Computed properties of La2Pd7PtAl6 (Pm)

La2Pd7PtAl6 was derived from LaPt4Al3 (R-3m; itself a constructed crystal) by replacing 87.5% of the Pt by Pd in an ordered pattern.

The geometry is from r2SCAN (VASP, 450 eV cutoff) under symmetry constraints. Values from PBEsol (VASP) follow a separate relaxation.

Computing times, on virtual CPUs of a shared Intel Xeon server
Method | k-points | One run
r2SCAN (VASP) | 7×4×4 | 3.9 min on 12 CPUs
PBEsol (VASP) | 7×4×4 | 3.1 min on 6 CPUs
One run is the wall time to compute the 16-atom cell from scratch, at fixed geometry with those k-points, plus any analysis of its bands, orbitals and charges, which differs between methods.

Optical values are for the mean permittivity over polarisations, from direct transitions, broadened by 0.1 eV or more, and lack excitons, local fields and phonons. They have a k-mesh of their own (10×6×6), which can leave them a few per cent off. Free electrons have Gaussian fillings of 0.2 eV here, and an assumed damping of 0.1 eV. In tests on known metals, the reflectance of orange or red light was typically 5 points off, but up to 30 in coloured ones such as copper and gold. In tests on known crystals, the index and extinction at 193 nm were typically 0.1 off, and at times 0.6. The density of states is a broadened average over interpolated bands, and can be 20% or more from the value at the Fermi level itself.

The crystal is monoclinic (Pm). Its primitive cell in extended XYZ format, in Å:
16
Lattice="-2.1392 -3.7052 0 -6.4205 3.7069 -0.0022 2.1379 -1.2343 -8.929" pbc="T T T"
Al -0.003 -2.469 -4.472
Al -2.138 1.234 -4.471
Al -4.279 2.471 -2.609
Al -2.143 -1.233 -2.619
Al -0.005 0.003 -6.303
Al -4.278 0 -6.326
La 0 0 -0.002
La -2.142 -1.233 -8.918
Pd -4.282 2.472 -5.29
Pd 0.007 -0.004 -3.622
Pd -4.287 0.005 -3.643
Pd -0.001 -2.47 -6.969
Pd -2.145 1.239 -6.974
Pd -6.416 1.234 -1.976
Pd -2.142 1.237 -1.973
Pt -2.142 -1.234 -5.28

Property | Method and value
Formation energy (eV/atom) | r2SCAN gives −0.936, PBEsol gives −0.889
Volume per atom (Å³) | r2SCAN gives 17.70, PBEsol gives 17.33
Reflectance at 589 nm (%) | r2SCAN gives 65.7, PBEsol gives 60.7
Refractive index at 589 nm | r2SCAN gives 1.39, PBEsol gives 1.43
Extinction coefficient at 193 nm | r2SCAN gives 1.60, PBEsol gives 1.64
Density of states within 0.4 eV of E_F (states/eV per atom) | r2SCAN gives 0.44, PBEsol gives 0.48

It has no band gap in r2SCAN.

Its r2SCAN energy of mixing from LaPt4Al3 and LaPd4Al3 in the R-3m structure is +10 meV/atom.